Relaxed structures from a DFT study of the reaction Mg(C5H5)2(g) → MgC5H5* + C5H5* (dissociative adsorption; MgC5H5 goes to the As atom and C5H5 to the Ga atom) at two bonded surface atoms (bare Ga and bare As) on clean GaAs(110)

They can include metastable forms and reference structures, such as a clean host or a free molecule. Learned potentials proposed many of the starting structures, and made any amorphous part.

A slab (As30Ga30H12), relaxed in r2SCAN+rVV10 with the first 24 atoms held:
72
Lattice="11.9806 0 0 0 11.2954 0 0 0 27.5" pbc="T T F"
H 0 0.529 6.033
H 3.994 0.529 6.033
H 7.987 0.529 6.033
H 1.997 3.73 6
H 5.99 3.73 6
H 9.984 3.73 6
H 0 6.176 6.033
H 3.994 6.176 6.033
H 7.987 6.176 6.033
H 1.997 9.378 6
H 5.99 9.378 6
H 9.984 9.378 6
As 0 1.412 7.282
As 3.994 1.412 7.282
As 7.987 1.412 7.282
Ga 1.997 2.824 7.282
Ga 5.99 2.824 7.282
Ga 9.984 2.824 7.282
As 0 7.06 7.282
As 3.994 7.06 7.282
As 7.987 7.06 7.282
Ga 1.997 8.472 7.282
Ga 5.99 8.472 7.282
Ga 9.984 8.472 7.282
Ga 3.993 5.572 9.243
Ga 7.988 5.575 9.242
Ga 11.979 5.574 9.242
Ga -0.001 11.22 9.241
Ga 3.994 11.22 9.241
Ga 7.988 11.222 9.242
As 1.995 4.161 9.291
As 5.991 4.162 9.292
As 9.984 4.161 9.294
As 1.995 9.808 9.292
As 5.992 9.808 9.292
As 9.983 9.808 9.293
As 3.995 1.314 11.267
As 7.988 1.314 11.269
As 11.979 1.316 11.265
Ga 1.998 2.736 11.259
Ga 5.99 2.737 11.258
Ga 9.984 2.739 11.262
As 3.992 6.963 11.268
As 7.986 6.962 11.269
As 11.979 6.962 11.269
Ga 1.995 8.386 11.261
Ga 5.989 8.384 11.259
Ga 9.982 8.384 11.261
As 1.997 4.169 13.255
As 5.989 4.171 13.254
As 9.984 4.172 13.258
Ga 0.002 5.593 13.335
Ga 3.993 5.593 13.332
Ga 7.986 5.589 13.335
As 1.997 9.819 13.256
As 5.991 9.819 13.255
As 9.985 9.82 13.255
Ga 0.002 11.241 13.33
Ga 3.996 11.238 13.332
Ga 7.99 11.239 13.333
Ga 1.992 2.338 14.82
Ga 5.981 2.336 14.817
Ga 9.982 2.337 14.822
Ga 1.993 7.987 14.824
Ga 5.984 7.984 14.819
Ga 9.982 7.989 14.824
As 3.988 1.147 15.49
As 11.978 1.147 15.489
As 7.983 1.155 15.486
As 3.99 6.797 15.491
As 7.985 6.799 15.487
As 11.977 6.799 15.492

A slab (As30C10Ga30H22Mg), relaxed in r2SCAN+rVV10 with the first 24 atoms held:
93
Lattice="11.9806 0 0 0 11.2954 0 0 0 27.5" pbc="T T F"
H 0 0.529 6.033
H 3.994 0.529 6.033
H 7.987 0.529 6.033
H 1.997 3.73 6
H 5.99 3.73 6
H 9.984 3.73 6
H 0 6.176 6.033
H 3.994 6.176 6.033
H 7.987 6.176 6.033
H 1.997 9.378 6
H 5.99 9.378 6
H 9.984 9.378 6
As 0 1.412 7.282
As 3.994 1.412 7.282
As 7.987 1.412 7.282
Ga 1.997 2.824 7.282
Ga 5.99 2.824 7.282
Ga 9.984 2.824 7.282
As 0 7.06 7.282
As 3.994 7.06 7.282
As 7.987 7.06 7.282
Ga 1.997 8.472 7.282
Ga 5.99 8.472 7.282
Ga 9.984 8.472 7.282
Ga 3.992 5.577 9.242
Ga 7.992 5.579 9.247
Ga 11.977 5.577 9.246
Ga 0 11.217 9.238
Ga 3.999 11.215 9.237
Ga 7.981 11.215 9.236
As 1.995 4.162 9.288
As 5.992 4.166 9.285
As 9.984 4.155 9.297
As 1.997 9.809 9.298
As 5.99 9.8 9.301
As 9.984 9.815 9.288
Ga 1.985 2.717 11.238
Ga 6.001 2.727 11.236
As 3.995 1.311 11.264
As 7.983 1.294 11.271
As 11.975 1.295 11.274
Ga 9.978 2.723 11.262
As 3.995 6.974 11.257
As 7.998 6.987 11.259
As 11.974 6.983 11.263
Ga 2 8.393 11.276
Ga 5.992 8.394 11.289
Ga 9.984 8.412 11.267
As 1.992 4.206 13.183
As 6.024 4.236 13.172
As 9.97 4.182 13.237
Ga 4.006 5.611 13.315
Ga 11.964 5.601 13.311
Ga 8.004 5.665 13.343
As 5.983 9.735 13.324
As 2.005 9.788 13.313
As 9.973 9.818 13.291
Ga 0.008 11.218 13.343
Ga 4.027 11.183 13.288
Ga 7.944 11.209 13.334
Ga 1.911 2.446 14.783
Ga 10 2.369 14.813
Ga 6.09 2.472 14.759
Ga 2.004 7.894 14.849
Ga 9.946 7.965 14.853
Ga 5.909 8.144 15.234
As 4.013 1.362 15.297
As 0.008 1.169 15.501
As 7.992 1.192 15.476
As 3.967 6.668 15.486
As 7.959 6.791 15.509
As 11.949 6.765 15.486
H 3.517 9.955 16.374
H 6.292 10.327 16.409
C 5.692 9.559 16.901
C 4.24 9.63 17.114
Mg 4.568 0.48 17.75
H 6.061 3.166 18.025
C 6.205 8.799 18.007
H 7.255 8.631 18.198
C 3.946 8.84 18.224
C 5.552 2.427 18.628
H 2.95 8.602 18.572
H 3.462 3.191 18.688
C 5.149 8.341 18.772
C 4.183 2.444 18.984
H 7.19 1.004 19.157
C 6.15 1.288 19.23
H 5.226 7.704 19.642
C 3.929 1.316 19.808
C 5.149 0.606 19.966
H 2.982 1.061 20.261
H 5.289 10.999 20.541

A slab (As30C10Ga30H22Mg), relaxed in r2SCAN+rVV10 with the first 24 atoms held:
93
Lattice="11.9806 0 0 0 11.2954 0 0 0 27.5" pbc="T T F"
H 0 0.529 6.033
H 3.994 0.529 6.033
H 7.987 0.529 6.033
H 1.997 3.73 6
H 5.99 3.73 6
H 9.984 3.73 6
H 0 6.176 6.033
H 3.994 6.176 6.033
H 7.987 6.176 6.033
H 1.997 9.378 6
H 5.99 9.378 6
H 9.984 9.378 6
As 0 1.412 7.282
As 3.994 1.412 7.282
As 7.987 1.412 7.282
Ga 1.997 2.824 7.282
Ga 5.99 2.824 7.282
Ga 9.984 2.824 7.282
As 0 7.06 7.282
As 3.994 7.06 7.282
As 7.987 7.06 7.282
Ga 1.997 8.472 7.282
Ga 5.99 8.472 7.282
Ga 9.984 8.472 7.282
Ga 0 5.573 9.242
Ga 3.994 5.574 9.243
Ga 7.987 5.573 9.242
Ga 0 11.222 9.243
Ga 3.994 11.222 9.243
Ga 7.987 11.222 9.243
As 1.997 4.162 9.292
As 5.99 4.162 9.292
As 9.984 4.162 9.292
As 1.997 9.809 9.292
As 5.991 9.808 9.292
As 9.984 9.809 9.292
As 0 1.319 11.266
As 3.994 1.318 11.266
As 7.988 1.319 11.266
Ga 1.997 2.74 11.26
Ga 5.991 2.74 11.26
Ga 9.984 2.742 11.263
As 0 6.96 11.268
As 3.994 6.961 11.271
As 7.988 6.96 11.269
Ga 1.996 8.383 11.258
Ga 5.992 8.383 11.258
Ga 9.984 8.382 11.257
As 1.996 9.824 13.247
As 5.993 9.824 13.247
As 9.985 9.824 13.244
As 1.997 4.17 13.26
As 5.992 4.17 13.259
As 9.984 4.171 13.264
Ga 0 5.594 13.338
Ga 3.995 5.59 13.339
Ga 7.988 5.594 13.339
Ga -0.001 11.245 13.33
Ga 3.994 11.239 13.327
Ga 7.991 11.244 13.329
Ga 1.995 2.337 14.83
Ga 5.994 2.336 14.827
Ga 9.984 2.342 14.838
Ga 1.991 7.996 14.814
Ga 5.996 7.995 14.814
Ga 9.984 7.998 14.813
As 0 1.143 15.489
As 3.994 1.144 15.481
As 7.989 1.142 15.487
As 3.993 6.815 15.488
As 7.991 6.809 15.49
As 11.977 6.81 15.49
H 6.067 4.31 16.631
H 1.84 4.316 16.674
C 1.929 4.18 17.745
C 6.012 4.169 17.704
H 5.998 1.95 17.989
H 1.931 1.962 18.035
C 5.982 2.942 18.416
H 1.95 6.296 18.447
H 6.026 6.282 18.412
C 1.969 2.955 18.46
C 5.996 5.229 18.647
C 1.98 5.242 18.684
Mg 3.985 4.071 18.829
C 5.946 3.246 19.799
C 2.046 3.262 19.841
C 5.956 4.656 19.941
C 2.051 4.673 19.979
H 2.081 2.543 20.646
H 5.928 2.525 20.604
H 2.091 5.22 20.909
H 5.946 5.2 20.874

A slab (As30C10Ga30H22Mg), relaxed in r2SCAN+rVV10 with the first 24 atoms held:
93
Lattice="11.9806 0 0 0 11.2954 0 0 0 27.5" pbc="T T F"
H 0 0.529 6.033
H 3.994 0.529 6.033
H 7.987 0.529 6.033
H 1.997 3.73 6
H 5.99 3.73 6
H 9.984 3.73 6
H 0 6.176 6.033
H 3.994 6.176 6.033
H 7.987 6.176 6.033
H 1.997 9.378 6
H 5.99 9.378 6
H 9.984 9.378 6
As 0 1.412 7.282
As 3.994 1.412 7.282
As 7.987 1.412 7.282
Ga 1.997 2.824 7.282
Ga 5.99 2.824 7.282
Ga 9.984 2.824 7.282
As 0 7.06 7.282
As 3.994 7.06 7.282
As 7.987 7.06 7.282
Ga 1.997 8.472 7.282
Ga 5.99 8.472 7.282
Ga 9.984 8.472 7.282
Ga 3.992 5.577 9.242
Ga 7.992 5.579 9.247
Ga 11.978 5.577 9.246
Ga 0.001 11.217 9.238
Ga 3.999 11.215 9.237
Ga 7.982 11.214 9.236
As 1.995 4.161 9.288
As 5.992 4.166 9.285
As 9.984 4.156 9.297
As 1.998 9.809 9.298
As 5.99 9.8 9.301
As 9.984 9.815 9.288
Ga 1.986 2.717 11.239
Ga 6.002 2.727 11.236
As 3.995 1.311 11.263
As 7.984 1.294 11.27
As 11.976 1.296 11.274
Ga 9.978 2.724 11.263
As 3.996 6.974 11.256
As 7.998 6.987 11.259
As 11.975 6.984 11.263
Ga 2.001 8.394 11.277
Ga 5.992 8.394 11.288
Ga 9.985 8.412 11.267
As 1.994 4.206 13.183
As 6.026 4.236 13.171
As 9.972 4.182 13.238
Ga 4.008 5.612 13.314
Ga 11.965 5.601 13.311
Ga 8.006 5.665 13.343
As 5.983 9.735 13.323
As 2.006 9.789 13.313
As 9.974 9.818 13.291
Ga 0.009 11.218 13.343
Ga 4.029 11.184 13.287
Ga 7.945 11.209 13.334
Ga 1.913 2.447 14.784
Ga 10.002 2.369 14.813
Ga 6.092 2.474 14.759
Ga 2.005 7.895 14.849
Ga 9.947 7.965 14.853
Ga 5.91 8.144 15.231
As 4.016 1.363 15.3
As 0.01 1.169 15.501
As 7.993 1.192 15.476
As 3.967 6.667 15.485
As 7.959 6.792 15.51
As 11.95 6.766 15.486
H 3.519 9.961 16.37
H 6.293 10.33 16.4
C 5.693 9.565 16.896
C 4.242 9.632 17.108
Mg 4.588 0.482 17.751
C 6.208 8.807 18.004
H 6.22 3.082 18.05
H 7.258 8.645 18.197
C 3.948 8.842 18.217
C 5.649 2.38 18.642
H 3.604 3.262 18.624
H 2.952 8.603 18.564
C 5.152 8.346 18.768
C 4.272 2.479 18.953
H 7.185 0.873 19.241
C 6.161 1.216 19.276
H 5.23 7.71 19.637
C 3.927 1.378 19.778
C 5.099 0.601 19.985
H 2.953 1.182 20.203
H 5.169 10.994 20.573
